Relaxed point defects in AsV3Ag4Hg4O16 (C2)

Each is one defect in a periodic cell, named by the atoms that it adds and removes. Nearby atoms may have rearranged, and its site needn't be the most stable one. Unless it was free, the lattice is the bulk crystal's, which may come from another functional.

One O vacancy (Ag12As3Hg12O47V9, charge +2), loosely relaxed in r2SCAN:
83
Lattice="0 10.1526 0 10.1496 5.0763 0.0008 -0.795 0 -11.7859" pbc="T T T"
Ag 2.633 5.327 -11.754
Hg -0.705 7.055 -11.708
As 2.51 8.889 -11.706
Ag 5.892 10.48 -11.686
O 8.264 7.671 -11.024
O 5.031 12.858 -10.959
O 0.049 4.713 -10.816
O 7.028 4.765 -10.785
O 3.543 9.889 -10.813
O 1.602 7.776 -10.733
O 5.397 7.361 -9.932
O 2.027 2.264 -9.824
O 3.418 5.286 -9.742
O 0.026 10.355 -9.704
O 6.767 10.445 -9.66
O 8.943 12.172 -9.64
Hg 4.415 2.905 -8.978
Hg 7.748 7.698 -9.014
Ag 1.109 4.621 -8.882
V 4.448 6.325 -8.877
V 1.019 1.233 -8.804
Ag 7.933 4.702 -8.747
Hg 1.118 7.988 -8.727
Ag 4.315 9.835 -8.738
V 7.717 11.421 -8.7
O 5.477 5.346 -7.97
O 6.816 12.727 -7.96
O -0.004 2.406 -7.92
O 3.523 7.455 -7.851
O 1.985 10.441 -7.775
O 8.274 10.378 -7.319
O 3.929 2.768 -6.978
O 7.173 7.749 -6.988
O 1.943 4.808 -6.852
O 5.471 10.049 -6.882
O 8.889 4.855 -6.737
O 0.6 7.74 -6.744
V 6.951 9.405 -6.443
Ag 6.433 5.512 -6.078
V 2.969 3.807 -5.928
Ag -0.116 5.454 -5.922
Hg 3.11 7.302 -5.867
Hg 9.711 7.302 -5.926
Hg 6.241 12.665 -5.948
V -0.373 8.861 -5.764
Ag 2.941 10.439 -5.796
O 3.981 4.804 -5.008
O 2.054 2.651 -4.945
O 8.683 12.853 -4.875
O 7.125 9.526 -4.793
O 0.628 9.755 -4.741
O 7.191 5.314 -4.107
O 5.77 12.558 -3.955
O 0.742 5.342 -3.894
O 9.198 7.369 -3.948
O 4.085 10.138 -3.928
O 2.822 7.363 -3.844
V 8.048 6.337 -3.081
Hg 4.912 8.192 -3.089
Hg 1.42 2.842 -2.986
Ag 4.895 4.682 -2.992
Ag 8.255 9.727 -2.977
V 4.908 11.365 -2.992
V 1.709 6.282 -2.885
Hg 8.261 12.956 -2.876
Ag 1.399 9.742 -2.748
O 6.857 7.466 -2.27
O 3.768 2.153 -2.061
O 2.619 5.202 -1.959
O 8.91 5.392 -2
O 6.001 10.59 -1.983
O 0.681 7.333 -1.916
O 0.864 2.675 -0.981
O 5.909 4.831 -0.99
O 9.088 9.888 -0.967
O 4.141 7.799 -0.93
O 7.846 12.843 -0.86
O 2.246 9.924 -0.758
Hg 6.519 7.239 -0.194
As 10.047 8.838 -0.053
Hg 3.294 2.092 -0.043
As 6.851 3.83 -0.004
Ag 10.052 5.314 -0.034

O in place of one V atom (Ag12As3Hg12O49V8, charge +3), loosely relaxed in r2SCAN:
84
Lattice="0 10.1526 0 10.1496 5.0763 0.0008 -0.795 0 -11.7859" pbc="T T T"
Ag 5.995 10.462 -11.751
As 2.583 8.928 -11.726
As 9.353 8.869 -11.666
O 7.17 4.763 -10.967
O 1.563 7.816 -10.873
O 5.138 12.911 -10.915
O 0.365 4.641 -10.789
O 3.701 9.773 -10.764
O 8.329 7.835 -10.744
O 5.51 7.324 -9.886
O 8.699 12.077 -9.859
O 2.305 2.227 -9.801
O 3.465 5.381 -9.805
O 0.255 10.48 -9.779
O 6.414 10.301 -9.504
Hg 4.614 3.007 -8.925
Ag 7.98 4.518 -8.928
V 4.472 6.371 -8.89
Hg 1.085 7.853 -8.867
V 1.285 1.216 -8.814
Ag 1.113 4.703 -8.691
Hg 7.903 7.556 -8.718
Ag 4.396 9.934 -8.725
V 7.695 11.196 -8.745
O 3.56 7.538 -7.951
O 5.455 5.332 -7.87
O 2.313 10.253 -7.879
O 0.428 2.399 -7.845
O 8.636 10.16 -7.771
O 6.957 12.486 -7.802
O 9.13 14.918 -7.104
O 3.917 2.802 -6.995
O 0.622 7.65 -6.872
O 2.223 5.001 -6.782
O 7.593 7.086 -6.75
O 4.707 10.216 -6.74
Ag 6.227 5.785 -6.064
Hg 3.023 7.325 -5.972
V -0.231 8.922 -5.971
Hg -0.332 2.303 -5.94
V 3.22 3.952 -5.905
Ag 9.681 10.484 -5.925
Hg 6.241 12.191 -5.9
Ag 2.89 10.383 -5.84
O 6.286 9.063 -5.419
O 4.552 4.845 -5.129
O 0.888 9.951 -5.087
O 8.759 13.136 -4.983
O 5.498 8.002 -4.908
O 2.269 3.027 -4.788
O 6.774 9.865 -4.487
O 7.094 5.621 -4.184
O 2.546 7.286 -3.982
O 9.292 7.508 -3.961
O 0.231 5.504 -3.892
O 3.686 10.402 -3.894
O 5.787 12.425 -3.909
V 8.167 6.449 -3.119
Ag 4.958 4.692 -2.964
V 1.41 6.368 -2.993
Hg 8.238 13.121 -3.014
Hg 1.446 3 -2.87
Hg 4.792 8.175 -2.906
Ag 8.315 9.717 -2.851
V 4.734 11.417 -2.942
Ag 1.36 9.831 -2.834
O 9.052 5.318 -2.237
O 2.291 5.263 -2.06
O 7.24 7.544 -2.085
O 3.794 2.458 -2.038
O 0.588 7.565 -1.982
O 5.649 10.471 -1.894
O 5.872 4.906 -0.968
O 7.675 12.816 -1.05
O 0.733 2.616 -0.924
O 4.204 7.773 -0.931
O 2.466 10.033 -0.839
O 9.177 9.957 -0.763
Ag 0.024 0.317 -0.113
As 6.862 3.854 -0.086
Ag 3.362 5.407 -0.089
Hg 6.795 7.293 -0.086
Hg 3.391 2.245 -0.036
Hg 10.106 12.247 -0.04

O in place of one V atom (Ag12As3Hg12O49V8, charge -5), loosely relaxed in r2SCAN:
84
Lattice="0 10.1526 0 10.1496 5.0763 0.0008 -0.795 0 -11.7859" pbc="T T T"
Ag 2.686 5.462 -11.754
Ag -0.746 0.31 -11.686
As 5.996 3.766 -11.712
Ag 5.955 10.442 -11.63
Hg 2.659 2.39 -11.547
O 0.119 4.971 -10.977
O 8.626 7.715 -10.962
O 7.056 4.806 -10.902
O 1.664 7.837 -10.853
O 3.377 10.081 -10.812
O 5.136 12.874 -10.651
O 5.4 7.477 -9.982
O 3.659 5.35 -9.871
O 8.953 12.71 -9.943
O 7.164 10.35 -9.826
O 0.207 10.498 -9.716
O 2.104 2.533 -9.571
Hg 7.797 7.956 -9.057
Ag 1.423 4.919 -8.982
Ag 4.539 9.738 -8.948
V 8.186 11.427 -8.948
Ag 7.805 4.69 -8.797
V 4.559 6.371 -8.806
Hg 1.111 8.126 -8.849
V 1.037 1.418 -8.691
Hg 5.009 12.738 -8.426
O 9.373 10.527 -8.142
O 5.569 5.281 -7.993
O 3.143 7.112 -7.989
O -0.135 2.418 -7.827
O 7.289 12.33 -7.83
O 1.939 10.623 -7.658
O 5.387 7.859 -7.533
O 6.813 7.803 -7.255
O 4.788 10.842 -7.075
O 0.551 8.093 -6.882
O 1.85 4.877 -6.758
O 8.494 4.892 -6.744
O 4.154 3.358 -6.599
Hg 6.408 10.247 -6.017
Ag -0.234 5.554 -5.927
Hg 3.406 7.56 -5.924
V 9.587 14.06 -5.867
Ag 6.39 5.843 -5.794
Hg 9.502 7.566 -5.842
V 2.89 4.027 -5.724
Ag 2.933 10.571 -5.697
O 8.046 9.582 -5.063
O 1.986 2.631 -4.997
O 8.841 12.78 -4.952
O 0.314 10.046 -4.884
O 5.303 7.712 -4.79
O 3.556 5.087 -4.564
O 2.238 7.594 -4.016
O 0.709 5.137 -3.829
O 7.407 5.071 -3.844
O 9.316 7.315 -3.808
O 3.787 10.435 -3.687
O 5.808 12.374 -3.738
Ag 5.075 4.659 -3.068
Ag 1.498 9.783 -3.077
Hg 1.548 2.851 -3.005
V 1.542 6.367 -3.012
Ag 8.329 9.73 -3.011
Hg 8.047 12.79 -3.014
V 8.357 6.141 -2.925
Hg 4.786 7.903 -2.885
V 4.828 11.41 -2.74
O 0.303 7.322 -2.14
O 7.287 7.219 -2.043
O 9.344 5.237 -1.9
O 2.599 5.669 -1.888
O 3.854 2.407 -1.77
O 5.781 10.372 -1.787
O 1.054 2.838 -0.992
O 9 9.796 -0.984
O 2.251 9.867 -0.967
O 5.784 4.713 -0.898
O 4.351 7.93 -0.85
O 7.653 12.776 -0.888
As 0.015 3.886 -0.101
Hg 6.753 7.163 -0.098
Hg 0.019 7.352 -0.133
As 3.317 9.003 0.001

O in place of one V atom (Ag12As3Hg12O49V8, charge -4, atomic moments summing to 0.9 μB), loosely relaxed in r2SCAN:
84
Lattice="0 10.1526 0 10.1496 5.0763 0.0008 -0.795 0 -11.7859" pbc="T T T"
Ag -0.727 0.275 -11.692
As 6.017 3.786 -11.74
Hg 2.685 2.351 -11.587
Ag 5.959 10.47 -11.615
O 7.088 4.795 -10.907
O 0.189 4.921 -10.9
O 8.669 7.687 -10.896
O 1.695 7.818 -10.855
O 3.446 10.05 -10.845
O 5.146 12.88 -10.706
O 5.42 7.467 -9.97
O 3.698 5.322 -9.906
O 9.053 12.605 -9.864
O 7.152 10.396 -9.77
O 0.269 10.432 -9.737
O 2.152 2.475 -9.603
Hg 7.807 7.957 -9.01
Ag 1.416 4.86 -8.93
Ag 4.517 9.688 -8.919
Ag 7.839 4.709 -8.806
V 4.568 6.336 -8.824
Hg 1.157 8.085 -8.836
V 8.165 11.425 -8.849
V 1.098 1.356 -8.722
Hg 4.99 12.735 -8.502
O 5.592 5.28 -7.98
O 3.153 7.037 -7.98
O -0.077 2.362 -7.856
O 9.222 10.444 -7.916
O 7.263 12.432 -7.844
O 1.978 10.565 -7.661
O 5.379 7.9 -7.526
O 6.805 7.916 -7.219
O 4.763 10.948 -7.101
O 3.801 3.421 -6.884
O 0.528 8.045 -6.882
O 8.514 4.888 -6.742
O 1.639 5.031 -6.689
Hg 6.365 10.406 -6.008
Ag -0.332 5.366 -5.857
Hg 9.607 7.331 -5.879
Hg 3.478 7.561 -5.92
V 9.592 14.028 -5.87
V 2.767 4.091 -5.778
Ag 6.407 5.884 -5.82
Ag 2.929 10.572 -5.688
O 1.967 2.684 -4.968
O 8.001 9.801 -4.997
O 0.338 10.01 -4.885
O 8.822 12.772 -4.94
O 5.341 7.784 -4.785
O 3.63 5.081 -4.693
O 2.229 7.56 -3.993
O 0.589 5.186 -3.912
O 9.292 7.339 -3.874
O 7.378 5.117 -3.823
O 5.796 12.381 -3.818
O 3.806 10.425 -3.697
Ag 5.024 4.669 -3.068
Ag 1.505 9.789 -3.059
Hg 1.538 2.888 -2.973
V 1.466 6.374 -3.022
Hg 8.041 12.854 -3.014
V 8.353 6.183 -2.933
Hg 4.805 7.916 -2.875
Ag 8.187 9.72 -2.902
V 4.864 11.416 -2.782
O 0.286 7.331 -2.097
O 2.512 5.572 -1.956
O 7.337 7.302 -2.033
O 9.359 5.288 -1.921
O 5.875 10.394 -1.854
O 3.901 2.417 -1.804
O 1.076 2.821 -0.962
O 2.286 9.864 -0.968
O 5.821 4.749 -0.926
O 4.355 7.887 -0.862
O 9.061 9.806 -0.903
O 7.679 12.791 -0.91
Hg 6.785 7.194 -0.089
Hg 0.029 7.3 -0.08
As 0.058 3.859 -0.032
Ag 3.488 5.446 -0.028
As 3.342 8.982 -0.004

O in place of one As atom (Ag12As2Hg12O49V9, charge +1), loosely relaxed in r2SCAN:
84
Lattice="0 10.1526 0 10.1496 5.0763 0.0008 -0.795 0 -11.7859" pbc="T T T"
Hg -0.774 7.559 -11.761
Ag 2.394 5.323 -11.748
Ag 6.034 10.412 -11.66
O -0.193 5.081 -11.275
O 7.357 4.82 -11.013
O 1.732 7.905 -10.887
O 3.85 9.833 -10.884
O 8.127 7.616 -10.822
O 5.263 13.017 -10.758
O 5.121 7.21 -9.966
O 2.218 2.243 -9.815
O 0.066 10.481 -9.787
O 8.816 12.592 -9.787
O 3.034 5.282 -9.684
O 6.953 10.316 -9.733
V 4.233 6.241 -8.875
Hg 7.716 7.678 -8.871
Hg 1.161 8.127 -8.894
V 1.08 1.296 -8.847
Hg 4.517 2.903 -8.782
Ag 7.936 4.676 -8.818
V 7.934 11.384 -8.843
Ag 0.964 4.81 -8.743
Ag 4.363 9.791 -8.737
O 0.148 2.534 -7.969
O 5.316 5.232 -8.022
O 9.034 10.456 -7.942
O 6.901 12.417 -7.851
O 3.481 7.465 -7.847
O 1.971 10.447 -7.808
O 7.286 7.789 -6.889
O 0.57 7.866 -6.944
O 3.88 2.673 -6.821
O 8.808 4.941 -6.81
O 5.317 9.912 -6.803
O 2.033 4.869 -6.575
Hg -0.343 2.363 -5.999
Ag 6.314 5.373 -6.039
Ag -0.374 5.473 -5.853
Hg 2.917 7.227 -5.893
V 6.318 8.88 -5.902
V -0.35 8.967 -5.916
Hg 6.393 12.327 -5.875
Ag 2.994 10.505 -5.795
V 3.032 3.785 -5.731
O 7.361 9.851 -4.982
O 8.835 12.908 -4.957
O 5.337 7.769 -4.946
O 0.675 9.88 -4.927
O 4.157 4.689 -4.843
O 2.042 2.745 -4.712
O 7.302 5.356 -4.051
O 9.273 7.422 -4.031
O 2.465 7.201 -3.896
O 5.991 12.425 -3.875
O 4.086 10.349 -3.827
O 0.264 5.341 -3.72
V 8.272 6.333 -3.099
Hg 4.82 7.879 -2.963
Ag 8.294 9.89 -2.971
Hg 8.314 13.096 -2.981
V 1.418 6.245 -2.86
Ag 1.597 9.688 -2.94
V 5.054 11.339 -2.864
Hg 1.436 2.504 -2.762
Ag 4.904 4.699 -2.811
O 7.315 7.439 -2.155
O 9.259 5.25 -2.107
O 4.107 2.344 -1.932
O 2.352 5.186 -1.918
O 0.587 7.515 -1.942
O 6.132 10.352 -1.937
O 2.749 9.939 -1.069
O 7.672 12.881 -1.007
O 4.398 7.671 -0.932
O 0.999 2.123 -0.809
O 5.905 4.986 -0.839
O 8.907 10.253 -0.808
O 9.909 9.49 -0.266
Ag 9.591 6.098 -0.225
Hg 6.759 7.342 -0.108
Hg 3.37 2.164 -0.03
As 6.912 3.91 -0.023
As 3.57 8.91 -0.04

O in place of one As atom (Ag12As2Hg12O49V9, charge +3), loosely relaxed in r2SCAN:
84
Lattice="0 10.1526 0 10.1496 5.0763 0.0008 -0.795 0 -11.7859" pbc="T T T"
Hg -0.67 7.138 -11.779
As 2.419 9.02 -11.774
Hg 2.555 2.269 -11.703
As 5.761 3.86 -11.74
Ag -0.541 0.644 -11.622
Hg 6.002 7.313 -11.649
O 3.388 10.132 -10.956
O 0.822 5.159 -10.886
O 8.268 7.037 -10.907
O 4.96 12.723 -10.892
O 1.694 7.844 -10.76
O 6.451 4.897 -10.623
O 7.125 10.2 -9.967
O 8.798 12.497 -9.854
O 5.13 7.509 -9.799
O 0.264 10.392 -9.817
O 2.062 2.512 -9.699
O 3.229 5.216 -9.741
Ag 1.208 4.925 -8.954
Ag 4.501 9.799 -8.967
V 8.071 11.172 -8.956
Hg 4.578 2.81 -8.861
Hg 7.937 7.437 -8.937
V 1.197 1.305 -8.777
Ag 7.564 4.451 -8.771
V 4.29 6.322 -8.826
Hg 1.019 8.113 -8.809
O 9.364 10.235 -8.229
O 5.327 5.441 -7.859
O 2.246 10.493 -7.88
O 0.125 2.197 -7.76
O 3.281 7.346 -7.836
O 7.059 12.014 -7.817
O 1.902 4.709 -6.993
O 7.438 7.831 -6.98
O 4.084 2.796 -6.877
O 0.424 7.914 -6.855
O 5.267 9.679 -6.882
O 8.395 4.686 -6.761
V 3.004 3.867 -5.983
V 6.397 8.822 -5.971
Ag 9.688 10.475 -5.986
Hg 6.403 12.218 -5.873
Hg -0.382 2.271 -5.782
Hg 2.924 7.416 -5.836
Ag 3.032 10.519 -5.832
V 9.549 13.996 -5.838
Ag 6.339 5.459 -5.725
O 3.896 5 -5.086
O 7.374 9.943 -5.112
O 0.353 10.04 -4.969
O 2.13 2.768 -4.92
O 5.578 7.708 -4.848
O 8.747 12.811 -4.799
O 0.636 5.422 -4.065
O 5.683 12.604 -3.969
O 2.45 7.618 -3.858
O 9.261 7.616 -3.803
O 3.916 10.329 -3.831
O 7.564 5.317 -3.638
Ag 4.982 4.773 -3.153
Ag 1.439 9.822 -3.067
Hg 1.556 3.134 -2.956
V 1.518 6.376 -2.994
Ag 8.189 9.748 -3.024
Hg 4.863 8.018 -2.937
V 4.87 11.419 -2.94
Hg 8.151 13.09 -2.86
V 8.458 6.438 -2.754
O 2.577 5.378 -2.063
O 6.047 10.522 -2.068
O 0.425 7.33 -2.013
O 3.793 2.21 -1.926
O 9.642 5.608 -1.769
O 7.365 7.426 -1.832
O 9.699 9.86 -1.333
O 4.141 7.968 -0.982
O 0.883 2.97 -0.942
O 5.468 4.752 -0.929
O 1.943 9.827 -0.857
O 7.715 13.107 -0.842
O 0.055 3.974 -0.419
Ag 3.444 5.335 -0.081
Ag 6.801 10.452 -0.023

O in place of one As atom (Ag12As2Hg12O49V9, charge -5), loosely relaxed in r2SCAN:
84
Lattice="0 10.1526 0 10.1496 5.0763 0.0008 -0.795 0 -11.7859" pbc="T T T"
As 2.626 9.056 -11.784
Ag 6.017 10.52 -11.779
As 6.242 3.823 -11.742
Hg -0.567 6.89 -11.64
Hg 0.551 3.557 -11.531
O 7.284 4.946 -11.022
O 3.641 10.048 -10.901
O 1.601 8.06 -10.821
O 5.548 12.855 -10.653
O 0.832 5.339 -10.541
O 8.567 7.994 -10.505
O 3.81 5.174 -9.9
O 5.402 7.491 -9.813
O 6.884 10.414 -9.782
O 0.135 10.498 -9.759
O 2.145 2.308 -9.69
O 8.82 12.547 -9.642
Hg 4.311 2.92 -8.968
Ag 4.473 9.693 -8.962
Ag 8.048 4.782 -8.945
V 4.63 6.296 -8.905
V 1.162 1.27 -8.77
Hg 1.161 8.02 -8.802
V 7.761 11.448 -8.776
Hg 7.786 7.891 -8.677
Ag 1.267 4.958 -8.579
O 5.777 5.366 -8.033
O 0.203 2.386 -7.75
O 3.44 7.116 -7.84
O 2.091 10.309 -7.845
O 8.658 10.44 -7.752
O 6.642 12.455 -7.832
O 3.808 2.707 -6.903
O 8.736 4.798 -6.856
O 5.073 9.605 -6.925
O 0.56 7.785 -6.828
O 7.209 7.723 -6.724
O 1.888 4.772 -6.606
Ag 6.321 5.346 -5.997
V 6.162 8.854 -5.885
Ag 9.713 10.496 -5.905
V 9.732 13.988 -5.888
V 2.952 3.727 -5.785
Hg 2.96 7.155 -5.848
Hg 9.736 7.323 -5.832
Ag 2.937 10.423 -5.849
Hg 6.298 12.467 -5.826
O 7.091 10.09 -5.181
O 4.057 4.696 -4.952
O 0.555 9.965 -4.979
O 8.743 12.94 -4.901
O 2.057 2.619 -4.763
O 5.338 7.817 -4.752
O 0.567 5.299 -4.031
O 6.974 5.306 -3.995
O 8.975 7.394 -3.955
O 2.422 7.351 -3.898
O 3.933 10.397 -3.928
O 5.965 12.51 -3.816
Ag 8.144 9.93 -3.396
V 8.02 6.216 -3.036
Ag 1.529 9.607 -3.041
Ag 4.798 4.543 -2.852
V 1.4 6.19 -2.851
V 4.872 11.404 -2.893
Hg 1.472 2.437 -2.796
Hg 4.733 7.985 -2.793
Hg 8.399 12.867 -2.834
O 9.037 5.135 -2.237
O 2.631 5.3 -2.087
O 3.915 2.291 -1.994
O 7.048 7.219 -1.965
O 0.63 7.58 -2.044
O 5.835 10.362 -1.932
O 8.883 9.984 -1.482
O 0.173 5.148 -1.363
O 2.457 9.92 -1.057
O 0.64 2.078 -1.004
O 5.949 4.603 -0.95
O 4.294 7.792 -0.794
O 8.005 12.79 -0.778
Hg 8.071 7.69 -0.246
Ag 0.174 10.097 -0.168
Ag 3.689 5.428 -0.116

O in place of one As atom (Ag12As2Hg12O49V9, charge +2, atomic moments summing to 0.9 μB), loosely relaxed in r2SCAN:
84
Lattice="0 10.1526 0 10.1496 5.0763 0.0008 -0.795 0 -11.7859" pbc="T T T"
Hg -0.655 7.167 -11.77
Ag 5.996 10.441 -11.768
Hg 2.525 2.219 -11.711
As 5.775 3.853 -11.739
Hg 6.014 7.299 -11.69
Ag -0.659 0.617 -11.629
O 8.217 7.192 -10.853
O 3.452 10.109 -10.947
O 4.98 12.722 -10.877
O 0.813 5.24 -10.818
O 1.702 7.872 -10.761
O 6.487 4.906 -10.647
O 7.147 10.244 -9.936
O 5.098 7.475 -9.82
O 8.811 12.525 -9.844
O 2.067 2.477 -9.712
O 3.218 5.191 -9.709
O 0.224 10.395 -9.733
Ag 4.469 9.793 -8.971
Hg 4.572 2.784 -8.857
Ag 1.241 4.957 -8.926
Hg 7.888 7.515 -8.896
V 8.096 11.206 -8.931
V 1.174 1.299 -8.753
Ag 7.67 4.519 -8.82
V 4.299 6.32 -8.815
Hg 1.055 8.153 -8.799
O 9.409 10.269 -8.217
O 5.368 5.446 -7.871
O 0.123 2.252 -7.757
O 3.312 7.345 -7.815
O 2.223 10.497 -7.831
O 7.096 12.046 -7.792
O 1.887 4.71 -6.98
O 4.095 2.807 -6.876
O 7.414 7.825 -6.927
O 5.266 9.702 -6.94
O 8.466 4.687 -6.793
O 0.473 7.894 -6.84
V 3.002 3.858 -5.979
V 6.361 8.856 -5.978
Ag 9.69 10.481 -5.963
Ag 6.329 5.461 -5.8
Hg 9.752 7.346 -5.789
Hg 2.939 7.4 -5.814
Ag 3.018 10.499 -5.8
Hg 6.435 12.275 -5.85
V 9.593 13.998 -5.845
O 3.894 4.982 -5.086
O 7.335 9.988 -5.134
O 0.387 10.036 -4.972
O 2.15 2.742 -4.924
O 5.506 7.76 -4.875
O 8.772 12.834 -4.793
O 0.672 5.393 -4.059
O 4.009 10.334 -3.863
O 5.721 12.639 -3.937
O 7.399 5.323 -3.768
O 2.468 7.567 -3.829
O 9.225 7.577 -3.821
Ag 4.96 4.782 -3.128
Ag 8.169 9.735 -3.06
Hg 1.525 3.01 -2.966
V 1.54 6.331 -2.963
Ag 1.453 9.863 -3.039
Hg 4.862 8.023 -2.923
V 4.916 11.426 -2.93
V 8.315 6.405 -2.836
Hg 8.192 13.136 -2.849
O 2.611 5.329 -2.046
O 0.462 7.32 -1.996
O 6.079 10.535 -2.047
O 3.818 2.191 -1.921
O 7.228 7.439 -1.931
O 9.357 5.515 -1.823
O 9.77 9.804 -1.466
O 0.865 2.854 -0.967
O 5.453 4.735 -0.899
O 4.198 7.93 -0.945
O 2.065 9.877 -0.865
O 7.702 13.08 -0.847
O 0.016 3.904 -0.507
Ag 3.435 5.306 -0.043
As 3.259 9.02 0.001

O in place of one As atom (Ag12As2Hg12O49V9, charge -4, atomic moments summing to 0.9 μB), loosely relaxed in r2SCAN:
84
Lattice="0 10.1526 0 10.1496 5.0763 0.0008 -0.795 0 -11.7859" pbc="T T T"
As 2.698 9.064 -11.766
Hg -0.488 7.184 -11.589
Hg 0.532 3.599 -11.48
O 7.23 4.882 -11.048
O 3.751 10.09 -10.966
O 1.795 8.036 -10.727
O 5.46 12.815 -10.747
O 0.773 5.415 -10.565
O 8.564 7.821 -10.463
O 3.803 5.155 -9.873
O 6.967 10.409 -9.905
O 5.397 7.474 -9.843
O 2.086 2.292 -9.74
O 0.134 10.426 -9.718
O 8.879 12.544 -9.61
Hg 4.276 2.883 -9.017
Ag 4.522 9.722 -8.999
Ag 8.021 4.742 -8.948
V 4.645 6.283 -8.904
V 1.156 1.25 -8.77
V 7.781 11.411 -8.827
Hg 1.246 8.04 -8.733
Ag 1.248 5.006 -8.601
Hg 7.816 7.839 -8.624
O 5.82 5.376 -8.044
O 2.153 10.327 -7.868
O 6.614 12.402 -7.925
O 3.49 7.106 -7.806
O 8.626 10.393 -7.771
O 0.22 2.355 -7.725
O 5.091 9.612 -6.967
O 3.795 2.739 -6.94
O 8.75 4.776 -6.845
O 0.594 7.804 -6.775
O 7.243 7.735 -6.664
O 1.832 4.761 -6.61
Ag 6.341 5.345 -5.99
V 6.146 8.867 -5.893
Ag 2.939 10.426 -5.864
Ag 9.683 10.504 -5.918
Hg 6.266 12.464 -5.919
V 9.731 13.987 -5.854
Hg -0.378 2.256 -5.799
V 2.943 3.748 -5.808
Hg 2.978 7.145 -5.823
O 7.035 10.119 -5.172
O 4.041 4.759 -4.997
O 0.528 9.965 -4.918
O 8.728 12.901 -4.898
O 5.284 7.836 -4.77
O 2.093 2.646 -4.746
O 0.423 5.345 -3.962
O 7.064 5.333 -3.998
O 2.382 7.319 -3.869
O 9.015 7.46 -3.914
O 3.866 10.407 -3.925
O 5.88 12.564 -3.918
Ag 8.145 9.834 -3.412
V 8.079 6.251 -3.01
Ag 1.535 9.613 -2.987
V 4.882 11.404 -2.957
Ag 4.793 4.57 -2.908
V 1.391 6.196 -2.856
Hg 8.306 12.947 -2.89
Hg 1.543 2.451 -2.774
Hg 4.796 7.998 -2.793
O 9.095 5.179 -2.198
O 2.52 5.186 -2.1
O 5.917 10.347 -2.071
O 3.981 2.248 -1.966
O 7.075 7.219 -1.932
O 0.647 7.519 -1.894
O 8.875 9.874 -1.418
O 0.007 5.17 -1.276
O 0.682 2.146 -0.984
O 5.895 4.647 -0.991
O 2.444 9.886 -0.991
O 7.912 12.783 -0.879
O 4.337 7.797 -0.808
Ag 3.676 5.47 -0.116
Hg 7.969 7.529 -0.111
Ag 0.179 10.194 -0.115
Ag 6.801 10.513 -0.079
As 6.956 3.805 -0.012

Ag in place of one O atom (Ag13As3Hg12O47V9, charge +3), loosely relaxed in r2SCAN:
84
Lattice="0 10.1526 0 10.1496 5.0763 0.0008 -0.795 0 -11.7859" pbc="T T T"
As 5.902 3.857 -11.77
Ag 2.627 5.346 -11.755
Ag 6.028 10.504 -11.761
Ag 9.336 5.326 -11.723
Hg -0.729 7.09 -11.727
Hg 5.908 7.226 -11.671
O 3.648 9.894 -10.968
O 4.984 12.777 -10.975
O 0.228 4.791 -10.907
O 8.525 7.674 -10.865
O 6.743 4.919 -10.763
O 1.709 7.758 -10.819
O 1.979 2.267 -9.908
O 3.606 5.254 -9.715
O 5.483 7.482 -9.675
O 0.074 10.274 -9.694
O 6.862 10.344 -9.656
O 8.972 12.239 -9.697
Hg 4.269 2.898 -9.024
Ag 1.129 4.652 -8.925
Hg 7.923 8.01 -8.901
Ag 4.404 9.772 -8.857
V 1.069 1.201 -8.832
Ag 7.846 4.812 -8.83
Hg 1.1 7.998 -8.825
V 4.505 6.329 -8.748
V 7.747 11.454 -8.739
O 6.687 12.778 -8.187
O 0.077 2.309 -7.855
O 2.135 10.44 -7.886
O 3.408 7.389 -7.846
O 5.495 5.445 -7.705
O 8.401 10.618 -7.385
O 3.818 2.813 -6.989
O 1.828 4.818 -6.861
O 7.371 8.013 -6.889
O 8.694 4.83 -6.775
O 0.538 7.873 -6.826
O 5.262 9.827 -6.803
Hg 6.11 12.97 -6.215
Ag -0.194 5.339 -5.955
Hg -0.392 2.22 -5.851
V 2.877 3.843 -5.925
Hg 2.946 7.354 -5.868
V 6.385 9.005 -5.915
Ag 6.351 5.602 -5.759
V -0.392 8.984 -5.843
Ag 2.915 10.497 -5.8
O 3.888 4.832 -4.995
O 0.617 10.041 -4.958
O 2.02 2.669 -4.916
Ag 7.661 11.104 -4.907
O 5.685 7.88 -4.828
O 8.88 12.98 -4.735
O 5.904 12.63 -4.155
O 0.656 5.276 -4.029
O 4.276 10.281 -4.048
O 7.351 5.317 -3.896
O 2.536 7.468 -3.871
O 9.118 7.605 -3.879
V 5.12 11.403 -3.115
Ag 4.811 4.629 -3.011
V 1.547 6.273 -2.969
Ag 7.977 9.319 -2.962
Ag 1.538 9.798 -2.979
Hg 1.485 2.847 -2.942
V 8.244 6.343 -2.904
Hg 4.797 7.965 -2.926
Hg 8.362 13.215 -2.757
O 6.351 10.556 -2.222
O 4.028 2.116 -2.098
O 2.549 5.268 -2.057
O 9.32 5.4 -2.01
O 0.514 7.266 -1.958
O 7.148 7.272 -1.894
O 5.709 4.764 -1.008
O 0.993 2.661 -0.949
O 4.261 7.724 -0.942
O 9.116 9.77 -0.949
O 2.342 9.858 -0.933
O 7.818 12.964 -0.792
Hg 3.378 2.017 -0.106
As 0.026 3.766 -0.029
As 3.371 8.879 -0.011
